Relaxed structures: Fm-3m SrF2(110) on P-4m2 AlInP2(112) [zincblende (110)]

2 cells of SrF2(110) on 1 of AlInP2(112), with [001] along [1-10]; the film is strained by −1.8% and −2.0% in the plane and +1.7% along its normal. The learned potential PET-MAD placed the film on the substrate, for up to three pairs of terminations. DFT then relaxed up to 6 Å on each side of the interface, with the rest of the substrate held and the rest of the film rigid, and the same atoms of each slab alone.

The interface (9 Al, 36 F, 9 In, 18 P and 18 Sr atoms), relaxed in r2SCAN+rVV10:
90
Lattice="5.6563 0 0 0 8.0216 0 0 0 50.4" pbc="T T F"
P 4.181 5.844 7.539
P 3.98 2.04 7.702
In 5.264 7.989 8.219
Al 5.234 3.911 8.265
P 1.394 3.85 9.741
In 2.826 5.938 9.715
Al 2.815 1.945 9.763
P 1.422 0.022 9.933
P 4.225 1.855 11.716
Al 5.641 7.956 11.849
In 5.631 3.963 11.858
P 4.2 6.053 11.886
P 1.414 7.875 13.74
In 2.828 1.949 13.83
Al 2.828 5.96 13.83
P 1.414 4.045 13.92
P 4.242 5.881 15.745
Al 0 3.966 15.835
In 0 7.977 15.835
P 4.242 2.051 15.925
Al 2.828 1.972 17.841
P 1.414 3.887 17.751
In 2.828 5.983 17.841
P 1.414 0.057 17.931
P 4.23 1.873 19.763
In 5.642 3.972 19.841
P 4.245 6.085 19.935
Al 0.015 7.995 19.861
P 1.417 7.908 21.818
In 2.844 1.995 21.883
P 1.412 4.084 21.93
Al 2.832 5.984 21.853
Al 5.507 4.038 23.709
In 5.342 7.956 23.68
P 4.048 5.853 23.861
P 4.23 2.116 24
F 0.772 4.073 25.244
F 0.617 7.96 25.82
Sr 2.081 1.956 26.165
Sr 2.117 6.026 26.214
F 3.318 8.014 26.474
F 3.138 3.978 26.678
F 0.634 2.038 28.152
F 0.629 5.934 28.175
Sr 4.874 8.001 28.238
F 3.446 1.94 28.39
Sr 4.781 3.981 28.359
F 3.453 6.033 28.39
F 0.585 7.999 30.321
Sr 2.018 1.97 30.358
F 0.579 3.982 30.362
F 3.432 3.986 30.395
Sr 2.015 6 30.361
F 3.459 7.995 30.385
F 0.617 1.98 32.435
F 3.407 1.978 32.435
Sr 4.841 3.985 32.436
F 0.617 5.991 32.435
F 3.407 5.989 32.435
Sr 4.841 7.995 32.436
Sr 2.013 1.979 34.512
F 0.579 3.984 34.512
F 3.445 3.985 34.512
Sr 2.013 5.99 34.512
F 0.579 7.995 34.512
F 3.445 7.996 34.512
F 0.617 1.98 36.588
F 3.407 1.978 36.588
Sr 4.841 3.985 36.589
F 0.617 5.991 36.588
F 3.407 5.989 36.588
Sr 4.841 7.995 36.589
Sr 2.013 1.979 38.644
Sr 2.013 5.99 38.644
F 0.577 3.983 38.676
F 3.451 3.983 38.675
F 0.577 7.994 38.676
F 3.451 7.994 38.675
F 0.616 1.977 40.717
F 3.407 1.976 40.716
F 0.616 5.987 40.717
F 3.407 5.987 40.716
Sr 4.84 3.982 40.796
Sr 4.84 7.992 40.796
Sr 2.013 1.974 42.67
Sr 2.013 5.985 42.67
F 0.653 3.979 42.803
F 3.375 3.98 42.802
F 0.653 7.99 42.803
F 3.375 7.991 42.802

The strained slab of Fm-3m SrF2(110) alone (36 F and 18 Sr atoms), relaxed in r2SCAN+rVV10:
54
Lattice="5.6563 0 0 0 8.0216 0 0 0 30.24" pbc="T T F"
F 0.655 3.976 6.832
F 3.376 3.977 6.828
F 0.655 7.988 6.833
F 3.376 7.988 6.829
Sr 2.016 1.971 6.964
Sr 2.015 5.982 6.964
Sr 4.844 3.979 8.835
Sr 4.843 7.99 8.835
F 0.621 1.973 8.916
F 3.411 1.973 8.916
F 0.619 5.984 8.917
F 3.411 5.984 8.916
Sr 2.014 1.975 10.99
F 0.577 3.98 10.959
F 3.45 3.98 10.961
Sr 2.015 5.986 10.99
F 0.578 7.991 10.96
F 3.45 7.991 10.96
F 0.618 1.976 13.045
F 3.408 1.975 13.045
Sr 4.842 3.981 13.046
F 0.618 5.987 13.045
F 3.408 5.986 13.045
Sr 4.842 7.992 13.046
Sr 2.014 1.976 15.122
F 0.58 3.98 15.122
F 3.446 3.982 15.122
Sr 2.014 5.986 15.122
F 0.58 7.991 15.122
F 3.446 7.992 15.122
F 0.618 1.976 17.198
F 3.408 1.975 17.198
Sr 4.842 3.981 17.199
F 0.618 5.987 17.198
F 3.408 5.986 17.198
Sr 4.842 7.992 17.199
Sr 2.014 1.976 19.254
F 0.578 3.98 19.286
F 3.453 3.98 19.285
Sr 2.014 5.987 19.254
F 0.578 7.99 19.286
F 3.453 7.991 19.285
F 0.618 1.973 21.327
F 3.408 1.973 21.326
F 0.618 5.984 21.327
F 3.408 5.984 21.326
Sr 4.841 3.978 21.406
Sr 4.841 7.989 21.406
Sr 2.014 1.971 23.28
Sr 2.014 5.982 23.28
F 0.655 3.976 23.412
F 3.376 3.977 23.412
F 0.655 7.987 23.412
F 3.376 7.988 23.412
